Relaxed crystal structures

CaLaCoNbO6 (P21), relaxed in r2SCAN:
{"group": "P2_1", "cell": {"a": 5.527, "b": 5.66, "c": 7.893, "beta": 89.79}, "sites": [["La", "2a", 0.7402, 0.046, 0.0005], ["Ca", "2a", 0.764, 0.9495, 0.5044], ["Co", "2a", 0.7512, 0.5003, 0.7463], ["Nb", "2a", 0.2512, 0.0009, 0.7347], ["O", "2a", 0.8341, 0.4796, 0.0078], ["O", "2a", 0.6504, 0.5376, 0.4964], ["O", "2a", 0.4546, 0.2821, 0.8004], ["O", "2a", 0.0588, 0.7133, 0.6983], ["O", "2a", 0.9637, 0.2003, 0.7048], ["O", "2a", 0.5382, 0.7985, 0.795]]}
